Relaxed crystal structures

C3P4 (P-43m), relaxed in r2SCAN+rVV10:
{"group": "P-43m", "cell": {"a": 4.188}, "sites": [["C", "3c", 0, 0.5, 0.5], ["P", "4e", 0.2249, 0.2249, 0.2249]]}

HgSn3SbP (P21/m), relaxed in r2SCAN:
{"group": "P2_1/m", "cell": {"a": 7.306, "b": 4.053, "c": 11.599, "beta": 102.87}, "sites": [["Hg", "2e", 0.1408, 0.25, 0.1803], ["Sn", "2e", 0.0726, 0.25, 0.6799], ["Sn", "2e", 0.5429, 0.25, 0.6812], ["Sn", "2e", 0.7322, 0.25, 0.0162], ["Sb", "2e", 0.7348, 0.25, 0.4448], ["P", "2e", 0.3806, 0.25, 0.871]]}
